Relaxed surfaces of TiTe5 (Cmcm)

Miller indices refer to the conventional cell with roughly a = 3.9 Å, b = 15.4 Å, c = 13.7 Å. A slab's termination, or an adsorbate's site, needn't be the most stable one. Unless it was free, the lattice is the bulk crystal's, which may come from another functional.

A (010) slab with N added as an adsorbate (NTe20Ti4), relaxed in RPBE with the first 12 atoms held:
25
Lattice="7.807 0 0 0 13.619 0 0 0 19.6943" pbc="T T F"
Te 0 8.844 6.018
Te 3.903 8.844 6.018
Te 0 11.584 6.018
Te 3.903 11.584 6.018
Te 1.952 3.405 7.36
Te 5.855 3.405 7.36
Ti 1.952 10.214 7.648
Ti 5.855 10.214 7.648
Te 0 0.941 8.012
Te 3.903 0.941 8.012
Te 0 5.868 8.012
Te 3.903 5.868 8.012
Te 1.935 7.788 9.139
Te 1.934 12.638 9.141
Te 5.85 7.744 9.182
Te 5.85 12.681 9.183
Ti 3.882 3.405 9.644
Ti 0.174 3.408 9.79
Te 3.908 10.212 9.836
Te 7.806 10.211 9.841
Te 2.095 1.809 11.177
Te 2.099 5.013 11.178
Te 5.853 2.039 11.251
Te 5.852 4.768 11.263
N 0.836 3.413 11.711

A (010) slab with N added as an adsorbate (NTe20Ti4), relaxed in RPBE with the first 12 atoms held:
25
Lattice="7.807 0 0 0 13.619 0 0 0 19.6943" pbc="T T F"
Te 0 8.844 6.018
Te 3.903 8.844 6.018
Te 0 11.584 6.018
Te 3.903 11.584 6.018
Te 1.952 3.405 7.36
Te 5.855 3.405 7.36
Ti 1.952 10.214 7.648
Ti 5.855 10.214 7.648
Te 0 0.941 8.012
Te 3.903 0.941 8.012
Te 0 5.868 8.012
Te 3.903 5.868 8.012
N 3.903 10.268 8.549
Te 1.966 12.685 9.192
Te 5.841 12.685 9.192
Te 1.925 7.7 9.284
Te 5.882 7.7 9.284
Ti 0 3.398 9.55
Ti 3.903 3.391 9.547
Te 0 10.263 9.835
Te 3.903 9.734 10.534
Te 1.95 2.015 11.165
Te 5.857 2.015 11.165
Te 1.949 4.771 11.166
Te 5.858 4.771 11.166

A (010) slab with N added as an adsorbate (NTe20Ti4), relaxed in RPBE with the first 12 atoms held:
25
Lattice="7.807 0 0 0 13.619 0 0 0 19.6943" pbc="T T F"
Te 0 8.844 6.018
Te 3.903 8.844 6.018
Te 0 11.584 6.018
Te 3.903 11.584 6.018
Te 1.952 3.405 7.36
Te 5.855 3.405 7.36
Ti 1.952 10.214 7.648
Ti 5.855 10.214 7.648
Te 0 0.941 8.012
Te 3.903 0.941 8.012
Te 0 5.868 8.012
Te 3.903 5.868 8.012
Te 1.932 7.741 9.171
Te 5.852 7.746 9.179
Te 1.944 12.687 9.189
Te 5.865 12.688 9.177
Ti 3.969 3.444 9.576
Ti 0.081 3.237 9.724
Te 0.004 10.225 9.832
Te 3.907 10.221 9.828
N 0.661 1.96 10.885
Te 2.265 4.955 11.227
Te 5.684 2.047 11.338
Te 6.033 4.756 11.279
Te 2.416 2.25 11.813
